Relaxed structures from a DFT study of gaseous Te(iPr)Cl; name: chloro(isopropyl)tellurium

They can include metastable forms and fragments. An ion may have rearranged or come apart. Learned potentials proposed many of the starting structures.

The neutral form of Te(iPr)Cl (3 C, 1 Cl, 7 H and 1 Te atoms, singlet), relaxed in ωB97X-D3(BJ):
12
pbc="F F F"
Te 0.192 -1.66 -1.45
C 1.019 0.625 0.384
C -0.159 -0.309 0.167
C -1.447 0.433 -0.178
H 0.828 1.271 1.247
H 1.176 1.259 -0.493
H 1.939 0.069 0.573
H -0.314 -0.942 1.043
H -2.292 -0.249 -0.304
H -1.697 1.132 0.625
H -1.331 1.017 -1.097
Cl 2.087 -2.645 -0.517

The cation of Te(iPr)Cl (3 C, 1 Cl, 7 H and 1 Te atoms, charge +1, doublet), relaxed in ωB97X-D3(BJ):
12
pbc="F F F"
Te 1.092 -1.929 -0.484
C 0.793 0.783 0.778
C -0.091 -0.414 0.449
C -1.284 -0.088 -0.443
H 0.183 1.514 1.313
H 1.167 1.262 -0.129
H 1.637 0.521 1.42
H -0.41 -0.932 1.36
H -1.902 -0.962 -0.658
H -1.907 0.639 0.083
H -0.964 0.365 -1.383
Cl 1.686 -0.758 -2.305

The anion of Te(iPr)Cl (3 C, 1 Cl, 7 H and 1 Te atoms, charge -1, doublet), relaxed in ωB97X-D3(BJ):
12
pbc="F F F"
Te -0.302 1.399 -1.892
C 0.392 -1.197 -0.436
C -0.601 -0.046 -0.324
C -0.549 0.609 1.05
H 1.411 -0.814 -0.348
H 0.3 -1.704 -1.399
H 0.22 -1.931 0.365
H -1.613 -0.416 -0.517
H -0.713 -0.14 1.839
H -1.311 1.387 1.145
H 0.429 1.07 1.202
Cl 2.337 1.783 -0.684
